Relaxed point defects in Ti4MoC4 (I4/m)

Each is one defect in a periodic cell, named by the atoms that it adds and removes. Nearby atoms may have rearranged, and its site needn't be the most stable one. Unless it was free, the lattice is the bulk crystal's, which may come from another functional.

Ca in place of one Ti atom (C32CaMo8Ti31), relaxed in r2SCAN:
72
Lattice="-6.8032 6.8032 0 -6.8032 -6.8032 0 6.8032 0 8.6843" pbc="T T T"
Mo -6.782 -6.764 0
C -7.517 -4.816 0
Ca -5.249 -4.028 0
Ti -8.061 -2.659 0
C -6.172 -1.892 0
Ti -10.936 -1.351 0
Ti -4.167 -1.225 0
C -8.826 -0.687 0
C -2.03 -0.662 0
Mo -6.826 0.038 0
C -11.549 0.538 0
C -4.785 0.694 0
Ti -9.463 1.233 0
Ti -2.665 1.301 0
C -7.494 2.054 0
Ti -5.527 2.67 0
Ti -8.113 4.154 0
C -6.147 4.774 0
Ti -4.691 -6.082 2.195
C -8.17 -2.741 2.17
C -1.379 -2.729 2.165
Ti -6.068 -2.102 2.221
C -4.073 -1.374 2.165
Ti -8.919 -0.753 2.179
Ti -2.12 -0.74 2.166
Ti -4.69 0.745 2.168
C -9.55 1.373 2.169
C -2.732 1.373 2.171
Ti -7.56 2.114 2.157
Ti -0.722 2.11 2.162
C -5.433 2.735 2.152
Mo -3.399 3.392 2.192
Ti -6.07 4.687 2.161
C -4.068 5.414 2.176
C -5.399 -4.053 2.324
Mo -3.405 -3.401 2.284
Ti -1.3 -2.667 4.331
C 0.659 -2.025 4.323
Ti -4.146 -1.286 4.347
C -8.832 -0.671 4.343
C -2.029 -0.671 4.342
Mo -6.813 -0.007 4.34
Mo -0.009 -0.007 4.345
C -4.781 0.656 4.327
Ti -2.658 1.28 4.334
C -7.477 2.013 4.331
Ti -5.535 2.651 4.286
Ti -4.146 5.517 4.338
Ti -2.658 -5.523 4.351
Ti -5.535 -4.152 4.399
C -6.144 -2.025 4.361
C 2.022 0.656 4.358
C -0.674 2.013 4.353
Ti -1.3 4.136 4.353
C -5.399 2.751 6.36
Mo -3.405 3.402 6.401
C -2.732 -5.43 6.514
Ti -0.722 -4.693 6.522
Mo -3.399 -3.411 6.492
C -1.367 -2.741 6.515
Ti -6.07 -2.116 6.523
Ti 0.735 -2.102 6.464
C -4.068 -1.389 6.508
C 2.73 -1.374 6.519
Ti -2.116 -0.753 6.506
Ti -4.691 0.721 6.489
Ti 2.113 0.745 6.516
C -2.747 1.373 6.516
Ti -0.757 2.114 6.527
C 1.37 2.735 6.532
C -1.379 4.074 6.519
Ti -2.12 6.063 6.518

Ca in place of one Mo atom (C32CaMo7Ti32), relaxed in r2SCAN:
72
Lattice="-6.8032 6.8032 0 -6.8032 -6.8032 0 6.8032 0 8.6843" pbc="T T T"
C -7.515 -4.628 0.001
Ti -5.511 -4.09 0.001
Ti -8.11 -2.621 0.001
C -6.151 -2.017 0.001
Ti -10.891 -1.286 0.001
Ti -4.176 -1.308 0.001
C -2.17 -0.714 0.001
C -8.818 -0.647 0.001
Mo -6.8 0.002 0.002
Ca 0.003 0.002 0.006
C -11.429 0.718 0.001
C -4.781 0.65 0.001
Ti -9.423 1.312 0.001
Ti -2.707 1.291 0.001
C -7.448 2.021 0.001
Ti -5.489 2.626 0.001
Ti -8.088 4.094 0.001
C -6.083 4.632 0.001
Ti -4.634 -6.043 2.151
C -5.43 -4.07 2.159
Mo -3.398 -3.399 2.212
C -8.185 -2.71 2.18
C -1.367 -2.729 2.159
Ti -6.062 -2.104 2.185
C -4.088 -1.383 2.18
Ti -2.162 -0.756 2.151
Ti -8.905 -0.736 2.185
Ti -4.694 0.74 2.186
C -9.511 1.387 2.181
C -2.728 1.372 2.159
Ti -7.538 2.108 2.185
Ti -0.755 2.168 2.151
C -5.415 2.714 2.18
Mo -3.398 3.403 2.212
Ti -6.041 4.639 2.151
C -4.069 5.435 2.158
Ti -5.514 -4.144 4.334
Ti -1.283 -2.655 4.334
C -6.135 -2.024 4.35
C 0.668 -2.024 4.337
C -8.826 -0.663 4.35
C -2.023 -0.663 4.337
Mo 0.003 0.002 4.253
C 2.029 0.667 4.337
Ti -2.654 1.287 4.335
C -7.465 2.028 4.35
C -0.662 2.028 4.337
Ti -4.143 5.519 4.334
Ti -2.653 -5.516 4.351
Ti -4.143 -1.284 4.352
Mo -6.8 0.002 4.432
C -4.774 0.667 4.35
Ti -5.515 2.658 4.352
Ti -1.282 4.148 4.352
C -2.728 -5.43 6.528
Ti -0.755 -4.636 6.536
Mo -3.398 -3.4 6.475
C -1.382 -2.71 6.507
Ti -6.041 -2.163 6.536
Ti 0.742 -2.104 6.501
C -4.068 -1.369 6.528
C 2.715 -1.383 6.507
Ti -2.102 -0.736 6.502
Ti 2.109 0.74 6.501
Ti -4.634 0.761 6.536
C -2.708 1.387 6.506
Ti -0.735 2.107 6.502
C -5.429 2.733 6.528
C 1.389 2.713 6.507
Mo -3.398 3.404 6.475
C -1.367 4.074 6.528
Ti -2.162 6.047 6.536

Ca in place of one C atom (C31CaMo8Ti32), relaxed in r2SCAN:
72
Lattice="-6.8032 6.8032 0 -6.8032 -6.8032 0 6.8032 0 8.6843" pbc="T T T"
C -7.479 -4.73 0
Ti -5.378 -4.361 0
Ti -8.989 -2.995 0
Ca -6.825 -2.326 0
Ti -10.973 -1.28 0
Ti -4.015 -1.24 0
C -8.761 -0.742 0
C -2.04 -0.695 0
Mo -0.024 -0.019 0
Mo -6.803 0.259 0
C -11.561 0.631 0
C -4.767 0.689 0
Ti -2.674 1.247 0
Ti -9.458 1.273 0
C -7.457 2.089 0
Ti -5.424 2.737 0
Ti -8.063 4.147 0
C -6.124 4.781 0
C -5.425 -4.044 2.149
Mo -3.408 -3.391 2.138
C -8.118 -2.714 2.13
Ti -8.872 -0.744 2.144
Ti -4.651 -6.082 2.188
C -1.361 -2.722 2.177
C -4.05 -1.361 2.181
Ti -2.085 -0.726 2.179
Ti -4.678 0.733 2.18
C -9.513 1.377 2.163
C -2.722 1.368 2.196
Ti -7.529 2.139 2.183
Ti -0.717 2.136 2.158
C -5.42 2.742 2.173
Mo -3.412 3.391 2.227
Ti -6.05 4.709 2.169
C -4.061 5.445 2.18
Ti -6.001 -2.058 2.415
Ti -2.64 -5.511 4.333
Ti -1.287 -2.657 4.331
C 0.7 -2.035 4.285
C -8.801 -0.659 4.331
Mo 0.015 0.023 4.312
C 2.052 0.681 4.33
C -7.452 2.039 4.341
C -0.648 2.039 4.343
Ti -5.493 2.653 4.327
Ti -4.09 5.535 4.315
Ti -5.493 -4.15 4.358
C -6.103 -2.035 4.4
Ti -4.09 -1.268 4.369
C -1.998 -0.659 4.353
Mo -6.789 0.023 4.373
C -4.751 0.681 4.354
Ti -2.64 1.292 4.351
Ti -1.287 4.146 4.354
Ti 0.803 -2.058 6.27
C -2.722 -5.435 6.488
Ti -0.717 -4.667 6.526
Mo -3.412 -3.413 6.457
Ti -6.05 -2.095 6.515
C -4.061 -1.358 6.504
C 2.753 -1.361 6.503
Ti -2.068 -0.744 6.54
Ti -4.651 0.721 6.496
Ti 2.125 0.733 6.504
C -2.71 1.377 6.521
Ti -0.726 2.139 6.501
C 1.383 2.742 6.511
C -5.425 2.759 6.535
Mo -3.408 3.412 6.546
C -1.361 4.081 6.508
Ti -2.085 6.077 6.505
C -1.315 -2.714 6.554
